Relaxed surfaces of Ga8BiAs7 (F-43m)

Miller indices refer to the conventional cell with roughly a = 11.7 Å. A slab's termination, or an adsorbate's site, needn't be the most stable one. Unless it was free, the lattice is the bulk crystal's, which may come from another functional.

A (110) slab (21 As, 3 Bi and 24 Ga atoms), relaxed in r2SCAN with the first 16 atoms held:
48
Lattice="8.1366 0 0 0 11.5068 0 0 0 24.7316" pbc="T T F"
Ga 4.068 4.244 11.298
As 2.035 2.877 11.398
As 6.102 2.877 11.398
Ga 0 4.32 11.392
As 2.033 8.63 11.4
As 6.103 8.63 11.4
Ga 4.068 10.073 11.406
Ga 0 9.997 11.5
As 0 -0.001 13.433
As 4.068 0 13.433
Ga 2.041 1.434 13.433
Ga 6.096 1.434 13.433
As 0 5.754 13.433
Bi 4.068 5.753 13.433
Ga 1.933 7.263 13.433
Ga 6.203 7.263 13.433
As 2.108 8.328 7.146
As 6.028 8.328 7.146
As 2.063 2.829 7.152
As 6.074 2.829 7.152
Ga 0 9.427 7.639
Ga 0 3.951 7.835
Ga 4.068 4.045 7.762
Ga 4.068 9.639 7.82
Bi 0 0.002 9.269
Ga 2.142 1.571 9.285
Ga 5.994 1.571 9.285
As 4.068 0.033 9.373
As 0 5.796 9.416
As 4.068 5.805 9.4
Ga 2.034 7.208 9.352
Ga 6.103 7.208 9.352
As 2.012 8.71 15.427
As 6.125 8.71 15.427
As 2.016 2.877 15.454
As 6.12 2.877 15.454
Ga 0 4.339 15.5
Ga 4.068 10.105 15.482
Ga 0 10.154 15.556
Ga 4.068 4.245 15.661
Ga 2.038 6.805 16.943
Ga 6.098 6.805 16.943
Ga 2.072 1.077 17.071
Ga 6.064 1.077 17.071
As 0 5.634 17.604
As 4.068 11.353 17.612
As 4.068 5.662 17.695
Bi 0 11.269 18.109

A (110) slab (21 As, 3 Bi and 24 Ga atoms), relaxed in r2SCAN:
48
Lattice="8.1366 0 0 0 11.5068 0 0 0 26.6634" pbc="T T F"
As 2.047 2.859 7.084
As 6.089 2.859 7.084
Ga 4.068 3.986 7.674
Ga 0 3.916 7.76
Bi 0 11.219 8.691
As 4.068 11.486 9.05
Ga 2.073 1.382 9.157
Ga 6.064 1.382 9.157
As 0 5.841 9.321
As 4.068 5.856 9.261
Ga 2.037 7.059 9.843
Ga 6.1 7.059 9.843
As 1.991 2.851 11.217
As 6.145 2.851 11.217
Ga 4.068 4.156 11.203
Ga 0 10.312 11.198
Ga 4.068 10.367 11.196
Ga 0 4.313 11.382
As 2.035 8.875 11.385
As 6.101 8.875 11.385
As 0 0.107 13.332
As 4.068 0.127 13.332
Ga 2.031 1.542 13.332
Ga 6.105 1.542 13.332
Bi 4.068 5.757 13.332
As 0 5.861 13.332
Ga 1.953 7.365 13.332
Ga 6.184 7.365 13.332
Ga 0 4.313 15.281
As 2.035 8.875 15.278
As 6.101 8.875 15.278
As 1.991 2.851 15.447
As 6.145 2.851 15.447
Ga 4.068 4.156 15.461
Ga 0 10.312 15.465
Ga 4.068 10.367 15.467
Ga 2.037 7.059 16.82
Ga 6.1 7.059 16.82
As 0 5.841 17.342
As 4.068 5.856 17.402
Ga 2.073 1.382 17.507
Ga 6.064 1.382 17.507
As 4.068 11.486 17.613
Bi 0 11.219 17.972
Ga 0 3.916 18.903
Ga 4.068 3.986 18.989
As 2.047 2.859 19.579
As 6.089 2.859 19.579

A (331) slab (28 As, 4 Bi and 32 Ga atoms), relaxed in r2SCAN with the first 32 atoms held:
64
Lattice="8.1366 0 0 4.0683 17.7332 0 0 0 24.0461" pbc="T T F"
Ga 1.933 8.003 9.87
Ga 6.203 8.003 9.87
Ga 8.137 16.806 9.892
Ga 4.068 16.754 10.001
Bi 4.068 6.533 10.216
As 8.137 6.534 10.216
As 6.102 15.4 10.217
As 10.171 15.4 10.217
Ga 8.137 11.107 11.124
Ga 2.041 2.329 11.207
Ga 6.096 2.329 11.207
Ga 4.068 11.203 11.198
As 4.068 0.933 11.536
As 8.137 0.932 11.536
As 6.103 9.8 11.535
As 10.17 9.8 11.535
Ga 8.137 5.606 12.532
Ga 6.001 14.536 12.51
Ga 10.272 14.536 12.51
Ga 4.068 5.554 12.641
As 2.035 4.2 12.857
As 6.102 4.2 12.857
As 4.068 13.068 12.856
Bi 8.137 13.067 12.856
Ga 4.068 0.003 13.838
Ga 6.109 8.862 13.847
Ga 10.164 8.862 13.847
Ga 4.068 17.641 13.764
As 4.068 7.466 14.176
As 8.137 7.467 14.176
As 6.102 16.333 14.175
As 10.171 16.333 14.175
Bi 4.068 17.186 7.163
As 2.007 8.624 7.424
As 6.13 8.624 7.424
As 8.137 17.495 7.499
Ga 8.137 9.923 7.637
Ga 2.04 1.025 7.736
Ga 6.096 1.025 7.736
Ga 4.068 9.841 7.751
Ga 4.068 4.589 8.371
As 8.137 12.099 8.707
As 2.057 3.198 8.823
As 6.08 3.198 8.823
As 4.068 12.076 8.766
Ga 8.137 4.419 9.045
Ga 6.1 13.364 9.001
Ga 10.173 13.364 9.001
Ga 2.126 3.201 15.179
Ga 6.01 3.201 15.179
Ga 4.068 11.865 15.187
Ga 8.137 11.777 15.361
As 4.068 1.695 15.617
As 6.061 10.49 15.642
As 10.212 10.49 15.642
Bi 8.137 1.561 15.907
Ga 6.107 14.682 16.011
Ga 10.166 14.682 16.011
Ga 8.137 5.913 16.062
Ga 4.068 5.997 16.117
As 2.052 4.959 16.946
As 6.084 4.959 16.946
As 4.068 13.724 16.873
As 8.137 13.747 16.935

A (311) slab (21 As, 3 Bi and 24 Ga atoms), relaxed in r2SCAN with the first 16 atoms held:
48
Lattice="8.1366 0 0 -4.0683 13.4929 0 0 0 23.6758" pbc="T T F"
As 2.033 0.614 10.701
As 6.103 0.614 10.701
Bi 0 7.36 10.7
As 4.068 7.36 10.699
Ga 4.068 4.902 11.127
Ga -2.041 11.651 11.138
Ga 2.041 11.651 11.138
Ga 0 4.785 11.156
As 2.033 4.293 12.435
As 6.103 4.293 12.435
As 0 11.039 12.436
As 4.068 11.04 12.435
Ga 1.933 1.87 12.804
Ga 6.203 1.87 12.804
Ga 4.068 8.595 12.867
Ga 0 8.647 12.976
Bi 7.286 0.21 6.79
As 4.496 0.034 7.132
As 2.819 6.742 7.081
As 5.337 6.761 7.093
Ga 3.982 11.453 8.01
Ga 2.177 4.675 8.145
Ga 0.101 11.383 8.131
Ga 5.995 4.696 8.156
As 0.02 3.7 8.891
As -2.069 10.471 8.886
As 4.086 3.493 9.041
As 2.087 10.295 9.003
Ga 2.206 7.815 9.245
Ga -2.209 7.921 9.231
Ga -0.045 1.137 9.325
Ga 4.103 1.029 9.387
As 0.009 1.141 14.116
As 2.071 7.915 14.137
As -2.052 7.985 14.143
Bi 4.027 1.226 14.292
Ga 2.094 5.437 14.671
Ga 6.202 5.576 14.66
Ga 0.023 12.09 14.743
Ga 4.071 12.104 14.701
Ga -0.668 2.901 15.682
Ga 1.291 9.534 15.785
Ga -1.225 9.565 15.821
Ga 4.995 3.092 15.935
As 0.101 5.116 16.035
As 4.143 5.296 16.049
As 2.08 11.747 16.103
As -2.052 11.768 16.094

A (111) slab (28 As, 4 Bi and 32 Ga atoms), relaxed in r2SCAN with the first 16 atoms held:
64
Lattice="8.1366 0 0 0 14.0929 0 0 0 27.7469" pbc="T T F"
Ga 4.068 0.008 13.873
Ga 2.041 3.519 13.873
Ga 6.096 3.519 13.873
Ga 0 7.054 13.873
Ga 2.027 10.566 13.873
Ga 6.109 10.566 13.873
Ga 0 0 13.994
Ga 4.068 7.046 13.994
As 0 2.348 14.702
As 4.068 2.349 14.701
As 2.035 5.872 14.702
As 6.102 5.872 14.702
As 0 9.395 14.701
As 4.068 9.394 14.702
As 2.033 12.919 14.702
As 6.103 12.919 14.702
Ga 0.009 9.473 7.841
As 6.049 1.178 7.926
Ga 3.997 2.481 7.864
As 2.032 8.129 7.949
As 6.129 8.099 7.943
Ga 0.006 2.466 7.979
As 0.726 4.765 8.043
As 3.257 4.764 8.016
Ga 4.083 9.485 7.957
As 4.315 11.893 8.041
As 7.909 11.864 7.992
Ga 2.043 12.619 7.975
As 2.024 1.022 8.056
Ga 5.945 1.294 10.393
Ga 3.949 4.513 10.406
Ga 1.9 8.304 10.398
Ga 6.251 8.254 10.381
Ga 8.116 11.564 10.445
Ga 2.142 1.188 10.549
Ga 0.083 4.686 10.466
Ga 4.098 11.743 10.511
As 6.091 3.576 11.312
Bi 4.066 7.026 11.336
As 0.017 7.03 11.373
As 6.094 10.519 11.394
As 2.049 10.574 11.388
As 4.095 14.086 11.394
Bi 8.065 14.075 11.357
As 2.004 3.47 11.457
Ga 4.076 8.968 17.037
Ga 4.099 2.525 17.115
Ga 1.967 12.864 17.113
Ga 0.057 2.544 17.245
Ga 2.147 5.879 17.187
Ga 6 5.86 17.19
Ga 0.012 9.397 17.209
Ga 6.144 12.922 17.155
As 6.104 1.21 17.917
As 2.095 1.124 17.99
As 2.06 8.208 18.131
As 6.095 8.197 18.118
As 8.096 11.752 18.064
As 4.066 4.701 18.232
Bi 0.015 4.838 18.633
Bi 4.026 11.68 18.574
Ga 4.2 0.305 19.181
Ga 4.098 8.787 20.037
Ga 1.293 12.997 20.008
